Relaxed point defects in Nb5B6 (Cmmm)

Each is one defect in a periodic cell, named by the atoms that it adds and removes. Nearby atoms may have rearranged, and its site needn't be the most stable one. Unless it was free, the lattice is the bulk crystal's, which may come from another functional.

One B vacancy (B53Nb45), relaxed in r2SCAN:
98
Lattice="9.4618 0 0 0 0 -9.9161 -4.7309 11.4011 0" pbc="T T T"
Nb 1.579 2.603 -9.913
Nb 4.731 2.606 -9.913
Nb 7.883 2.603 -9.913
B 0 6.216 -9.909
Nb 0 8.811 -9.889
Nb -1.575 11.4 -9.91
Nb 1.575 11.4 -9.91
Nb 4.731 11.398 -9.909
B 1.581 0.895 -8.263
B 4.731 0.924 -8.263
B 7.881 0.895 -8.263
B 0 1.855 -8.263
B 3.166 1.853 -8.263
B 6.295 1.853 -8.263
Nb 0 4.429 -8.263
Nb 3.153 4.431 -8.263
Nb 6.309 4.431 -8.263
Nb -1.578 6.968 -8.263
Nb 1.578 6.968 -8.263
Nb 4.731 6.97 -8.263
B -1.614 9.514 -8.263
B 1.614 9.514 -8.263
B 4.731 9.541 -8.263
B -3.145 10.488 -8.263
B 3.145 10.488 -8.263
Nb 1.579 2.603 -6.614
Nb 4.731 2.606 -6.614
Nb 7.883 2.603 -6.614
B -1.575 5.187 -6.611
B 1.575 5.187 -6.611
B 4.731 5.189 -6.609
B 0 6.216 -6.618
B 3.152 6.217 -6.611
B 6.309 6.217 -6.611
Nb -3.159 8.793 -6.609
Nb 0 8.811 -6.638
Nb 3.159 8.793 -6.609
Nb -1.575 11.4 -6.617
Nb 1.575 11.4 -6.617
Nb 4.731 11.398 -6.618
B 1.587 0.897 -4.968
B 4.731 0.905 -4.965
B 7.875 0.897 -4.968
B 0 1.858 -4.964
B 3.158 1.863 -4.96
B 6.304 1.863 -4.96
Nb 0 4.431 -4.957
Nb 3.151 4.435 -4.956
Nb 6.311 4.435 -4.956
Nb -1.572 6.978 -4.965
Nb 1.572 6.978 -4.965
Nb 4.731 6.968 -4.954
B -1.576 9.539 -4.965
B 1.576 9.539 -4.965
B 4.731 9.541 -4.953
B -3.152 10.497 -4.962
B 0 10.5 -4.995
B 3.152 10.497 -4.962
Nb 0 0 -3.305
Nb 3.157 0 -3.305
Nb 6.304 0 -3.305
Nb 1.576 2.602 -3.305
Nb 4.731 2.606 -3.305
Nb 7.886 2.602 -3.305
B -1.576 5.191 -3.305
B 1.576 5.191 -3.305
B 4.731 5.186 -3.305
B 0 6.219 -3.305
B 3.151 6.218 -3.305
B 6.311 6.218 -3.305
Nb -3.154 8.799 -3.305
Nb 0 8.806 -3.305
Nb 3.154 8.799 -3.305
B 3.158 1.863 -1.651
B 6.304 1.863 -1.651
Nb 0 4.431 -1.654
Nb 3.151 4.435 -1.654
Nb 6.311 4.435 -1.654
Nb 4.731 6.968 -1.657
B 4.731 9.541 -1.657
B 1.587 0.897 -1.642
B 4.731 0.905 -1.646
B 7.875 0.897 -1.642
B 0 1.858 -1.646
Nb -1.572 6.978 -1.646
Nb 1.572 6.978 -1.646
B -1.576 9.539 -1.645
B 1.576 9.539 -1.645
B -3.152 10.497 -1.649
B 0 10.5 -1.615
B 3.152 10.497 -1.649
B -1.575 5.187 0
B 1.575 5.187 0
B 4.731 5.189 -0.002
B 3.152 6.217 0
B 6.309 6.217 0
Nb -3.159 8.793 -0.001
Nb 3.159 8.793 -0.001
